Relaxed surfaces of CuPtAs4 (P21/c)

Miller indices refer to the conventional cell with roughly a = 6.0 Å, b = 6.0 Å, c = 6.0 Å, beta = 90.0°. A slab's termination, or an adsorbate's site, needn't be the most stable one. Unless it was free, the lattice is the bulk crystal's, which may come from another functional.

A (100) slab (16 As, 4 Cu and 4 Pt atoms), relaxed in r2SCAN with the first 12 atoms held:
24
Lattice="5.9963 0 0 0 5.9988 0 0 0 24.5707" pbc="T T F"
As 1.359 3.865 5.991
As 4.357 5.134 5.991
Cu 3.479 3.003 6.699
Cu 0.481 5.995 6.699
As 2.764 0.676 7.113
As 5.762 2.323 7.113
As 2.425 3.691 8.825
As 5.424 5.307 8.825
Pt 3.124 0 9.534
Pt 0.126 2.999 9.534
As 0.825 0.692 10.243
As 3.823 2.308 10.243
As 0.799 3.715 11.851
As 3.798 5.283 11.851
Cu 3.102 3.023 12.502
Cu 0.104 5.975 12.502
As 2.379 0.753 13.167
As 5.377 2.246 13.167
As 2.604 3.691 14.913
As 5.602 5.307 14.913
Pt 3.296 0.049 15.308
Pt 0.298 2.95 15.308
As 1.103 0.756 16.137
As 4.101 2.244 16.137

A (100) slab (16 As, 4 Cu and 4 Pt atoms), relaxed in r2SCAN with the first 12 atoms held:
24
Lattice="5.9963 0 0 0 5.9988 0 0 0 24.5707" pbc="T T F"
As 1.193 0.753 5.904
As 4.191 2.246 5.904
Pt 3.39 0.045 6.732
Pt 0.392 2.955 6.732
As 2.697 3.685 7.146
As 5.695 5.313 7.146
As 2.473 0.723 8.862
As 5.471 2.276 8.862
Cu 0.168 0 9.553
Cu 3.166 2.999 9.553
As 0.862 3.723 10.243
As 3.86 5.276 10.243
As 0.879 0.672 11.885
As 3.877 2.328 11.885
Pt 3.195 0.055 12.523
Pt 0.197 2.944 12.523
As 2.405 3.816 13.185
As 5.404 5.182 13.185
As 3.179 0.791 14.979
As 0.181 2.209 14.979
Cu 1.05 0.046 15.533
Cu 4.048 2.953 15.533
As 1.909 3.825 15.697
As 4.907 5.174 15.697

A (100) slab with O added as an adsorbate (32 As, 8 Cu, 1 O and 8 Pt atoms), relaxed in r2SCAN with the first 24 atoms held:
49
Lattice="5.9963 5.9988 0 -5.9963 5.9988 0 0 0 24.5707" pbc="T T F"
As -1.806 2.246 5.904
As -4.804 6.752 5.904
As 1.193 6.752 5.904
As -1.806 8.245 5.904
Pt 0.392 2.955 6.732
Pt -2.606 6.043 6.732
Pt 3.39 6.043 6.732
Pt 0.392 8.954 6.732
As -3.299 3.685 7.146
As 2.697 3.685 7.146
As -0.301 5.313 7.146
As -0.301 11.312 7.146
As -0.526 2.276 8.862
As -3.524 6.722 8.862
As 2.473 6.722 8.862
As -0.526 8.275 8.862
Cu -2.83 2.999 9.553
Cu -5.828 5.999 9.553
Cu 0.168 5.999 9.553
Cu -2.83 8.998 9.553
As 0.862 3.723 10.243
As -2.136 5.276 10.243
As 3.86 5.276 10.243
As 0.862 9.721 10.243
As -5.153 6.656 11.805
As -2.162 2.304 11.879
As 0.888 6.66 11.925
As -2.141 8.336 11.898
Pt 0.153 2.947 12.48
Pt -2.836 6.049 12.499
Pt 0.166 8.958 12.516
Pt 3.218 6.023 12.585
As -3.608 3.787 13.219
As 2.369 3.795 13.215
As -0.632 5.187 13.187
As -0.491 11.256 13.248
As -0.051 2.228 14.891
As -3.036 6.737 14.934
As 0.007 8.2 14.947
As 3.073 6.722 15.08
Cu -5.311 6.009 15.336
Cu -2.229 2.983 15.439
Cu 0.875 6.023 15.48
As 1.709 3.761 15.665
As -1.278 5.148 15.693
Cu -2.135 8.756 15.793
As 1.624 9.865 15.789
As 4.713 5.802 16.731
O -1.525 10.114 16.926

A (100) slab with O added as an adsorbate (32 As, 8 Cu, 1 O and 8 Pt atoms), relaxed in r2SCAN with the first 24 atoms held:
49
Lattice="5.9963 5.9988 0 -5.9963 5.9988 0 0 0 24.5707" pbc="T T F"
As -1.806 2.246 5.904
As -4.804 6.752 5.904
As 1.193 6.752 5.904
As -1.806 8.245 5.904
Pt 0.392 2.955 6.732
Pt -2.606 6.043 6.732
Pt 3.39 6.043 6.732
Pt 0.392 8.954 6.732
As -3.299 3.685 7.146
As 2.697 3.685 7.146
As -0.301 5.313 7.146
As -0.301 11.312 7.146
As -0.526 2.276 8.862
As -3.524 6.722 8.862
As 2.473 6.722 8.862
As -0.526 8.275 8.862
Cu -2.83 2.999 9.553
Cu -5.828 5.999 9.553
Cu 0.168 5.999 9.553
Cu -2.83 8.998 9.553
As 0.862 3.723 10.243
As -2.136 5.276 10.243
As 3.86 5.276 10.243
As 0.862 9.721 10.243
As -2.169 8.292 11.814
As -2.182 2.327 11.92
As -5.165 6.688 11.851
As 0.812 6.663 11.861
Pt 0.139 2.982 12.538
Pt 3.133 6.014 12.513
Pt 0.119 8.964 12.506
Pt -2.853 6.017 12.575
As 2.436 3.728 13.148
As -0.602 5.256 13.24
As -0.594 11.262 13.163
As -3.648 3.77 13.278
As -3.447 6.855 14.891
As -0.323 8.22 14.913
As -0.212 2.311 14.968
As 2.728 6.605 14.958
Cu -5.641 5.952 15.306
Cu -2.581 9.071 15.294
Cu -2.503 2.845 15.401
Cu 0.48 5.879 15.354
As 1.348 9.787 15.803
As 4.297 5.102 16.133
As 1.331 3.782 16.25
O -2.615 6.02 16.244
As -1.382 4.729 16.369

A (100) slab with O added as an adsorbate (32 As, 8 Cu, 1 O and 8 Pt atoms), relaxed in r2SCAN with the first 24 atoms held:
49
Lattice="5.9963 5.9988 0 -5.9963 5.9988 0 0 0 24.5707" pbc="T T F"
As -1.806 2.246 5.904
As -4.804 6.752 5.904
As 1.193 6.752 5.904
As -1.806 8.245 5.904
Pt 0.392 2.955 6.732
Pt -2.606 6.043 6.732
Pt 3.39 6.043 6.732
Pt 0.392 8.954 6.732
As -3.299 3.685 7.146
As 2.697 3.685 7.146
As -0.301 5.313 7.146
As -0.301 11.312 7.146
As -0.526 2.276 8.862
As -3.524 6.722 8.862
As 2.473 6.722 8.862
As -0.526 8.275 8.862
Cu -2.83 2.999 9.553
Cu -5.828 5.999 9.553
Cu 0.168 5.999 9.553
Cu -2.83 8.998 9.553
As 0.862 3.723 10.243
As -2.136 5.276 10.243
As 3.86 5.276 10.243
As 0.862 9.721 10.243
As -2.159 2.303 11.827
As -5.15 6.686 11.801
As 0.845 6.681 11.91
As -2.156 8.335 11.928
Pt 0.135 2.963 12.499
Pt -2.852 6.028 12.506
Pt 0.164 8.982 12.544
Pt 3.177 6.036 12.58
As -3.552 3.731 13.181
As 2.35 3.796 13.242
As -0.632 5.221 13.225
As -0.516 11.291 13.178
As -0.211 2.222 14.912
As -3.183 6.678 14.935
As 2.84 6.776 14.973
As -0.088 8.326 14.999
Cu -2.461 3.043 15.331
Cu -5.445 5.941 15.319
Cu 0.633 6.048 15.369
Cu -2.334 8.887 15.486
As 1.533 3.819 15.731
As -1.484 5.141 15.84
As 4.399 5.125 16.208
As 1.442 9.888 16.158
O 4.345 5.367 17.825

A (100) slab (32 As, 8 Cu and 8 Pt atoms), relaxed in r2SCAN with the first 24 atoms held:
48
Lattice="5.9963 5.9988 0 -5.9963 5.9988 0 0 0 24.5707" pbc="T T F"
As -1.806 2.246 5.904
As -4.804 6.752 5.904
As 1.193 6.752 5.904
As -1.806 8.245 5.904
Pt 0.392 2.955 6.732
Pt -2.606 6.043 6.732
Pt 3.39 6.043 6.732
Pt 0.392 8.954 6.732
As -3.299 3.685 7.146
As 2.697 3.685 7.146
As -0.301 5.313 7.146
As -0.301 11.312 7.146
As -0.526 2.276 8.862
As -3.524 6.722 8.862
As 2.473 6.722 8.862
As -0.526 8.275 8.862
Cu -2.83 2.999 9.553
Cu -5.828 5.999 9.553
Cu 0.168 5.999 9.553
Cu -2.83 8.998 9.553
As 0.862 3.723 10.243
As -2.136 5.276 10.243
As 3.86 5.276 10.243
As 0.862 9.721 10.243
As 0.856 6.671 11.846
As -2.151 8.302 11.83
As -2.145 2.324 11.92
As -5.147 6.675 11.905
Pt 0.176 2.975 12.544
Pt -2.824 6.028 12.544
Pt 3.157 6.018 12.521
Pt 0.151 8.957 12.501
As 2.454 3.725 13.193
As -3.624 3.785 13.236
As -0.552 5.253 13.203
As -0.608 11.217 13.223
As -0.194 8.236 14.907
As -0.095 2.317 14.981
As -3.108 6.693 14.984
As 2.829 6.679 14.951
Cu 0.567 5.944 15.342
Cu -5.374 6.021 15.343
Cu -2.438 9.01 15.331
Cu -2.336 2.947 15.409
As 1.522 9.824 15.78
As 4.499 5.128 15.902
As 1.452 3.848 16.126
As -1.542 5.123 16.116

A (100) slab with OH added as an adsorbate (32 As, 8 Cu, 1 H, 1 O and 8 Pt atoms), relaxed in r2SCAN with the first 24 atoms held:
50
Lattice="5.9963 5.9988 0 -5.9963 5.9988 0 0 0 24.5707" pbc="T T F"
As 1.359 3.865 5.991
As -1.639 5.134 5.991
As 4.357 5.134 5.991
As 1.359 9.863 5.991
Cu -2.517 3.003 6.699
Cu -5.516 5.995 6.699
Cu 0.481 5.995 6.699
Cu -2.517 9.002 6.699
As -0.235 2.323 7.113
As -3.233 6.675 7.113
As 2.764 6.675 7.113
As -0.235 8.322 7.113
As -3.571 3.691 8.825
As 2.425 3.691 8.825
As -0.573 5.307 8.825
As -0.573 11.306 8.825
Pt 0.126 2.999 9.534
Pt -2.872 5.999 9.534
Pt 3.124 5.999 9.534
Pt 0.126 8.998 9.534
As -2.173 2.308 10.243
As -5.171 6.69 10.243
As 0.825 6.69 10.243
As -2.173 8.307 10.243
As 0.796 3.725 11.834
As -2.198 5.28 11.848
As 3.792 5.297 11.849
As 0.79 9.712 11.851
Cu -2.887 3.015 12.534
Cu -5.896 5.974 12.506
Cu 0.09 5.978 12.515
Cu -2.898 9.026 12.497
As -0.587 2.247 13.14
As -3.61 6.746 13.163
As 2.356 6.742 13.156
As -0.625 8.258 13.175
As 2.585 3.686 14.895
As -3.468 3.762 14.876
As -0.428 5.317 14.95
As -0.428 11.309 14.935
Pt 0.294 2.973 15.34
Pt 3.255 6.02 15.325
Pt -2.733 6.08 15.33
Pt 0.262 8.965 15.329
As -1.926 2.238 15.977
As -4.927 6.78 16.171
As 1.07 6.769 16.152
As -1.926 8.26 16.178
O -2.067 2.498 17.741
H 3.164 8.009 18.076

A (100) slab with OH added as an adsorbate (32 As, 8 Cu, 1 H, 1 O and 8 Pt atoms), relaxed in r2SCAN with the first 24 atoms held:
50
Lattice="5.9963 5.9988 0 -5.9963 5.9988 0 0 0 24.5707" pbc="T T F"
As -1.806 2.246 5.904
As -4.804 6.752 5.904
As 1.193 6.752 5.904
As -1.806 8.245 5.904
Pt 0.392 2.955 6.732
Pt -2.606 6.043 6.732
Pt 3.39 6.043 6.732
Pt 0.392 8.954 6.732
As -3.299 3.685 7.146
As 2.697 3.685 7.146
As -0.301 5.313 7.146
As -0.301 11.312 7.146
As -0.526 2.276 8.862
As -3.524 6.722 8.862
As 2.473 6.722 8.862
As -0.526 8.275 8.862
Cu -2.83 2.999 9.553
Cu -5.828 5.999 9.553
Cu 0.168 5.999 9.553
Cu -2.83 8.998 9.553
As 0.862 3.723 10.243
As -2.136 5.276 10.243
As 3.86 5.276 10.243
As 0.862 9.721 10.243
As -2.178 8.312 11.827
As -2.167 2.323 11.869
As -5.172 6.686 11.87
As 0.821 6.678 11.86
Pt -2.865 6.02 12.525
Pt 3.129 6.02 12.507
Pt 0.125 8.977 12.514
Pt 0.151 2.988 12.551
As -3.603 3.741 13.196
As 2.449 3.719 13.19
As -0.596 5.265 13.211
As -0.607 11.257 13.194
As -0.319 2.252 14.947
As 2.706 6.67 14.949
As -0.284 8.314 14.943
As -3.274 6.684 14.96
Cu -2.575 2.996 15.337
Cu -5.57 5.957 15.341
Cu 0.423 5.981 15.378
Cu -2.573 8.995 15.387
As 1.269 3.805 16.098
As -1.701 5.131 16.066
As 4.304 5.106 16.073
As 1.308 9.841 16.072
O 0.952 3.567 17.852
H 0.144 4.034 18.102
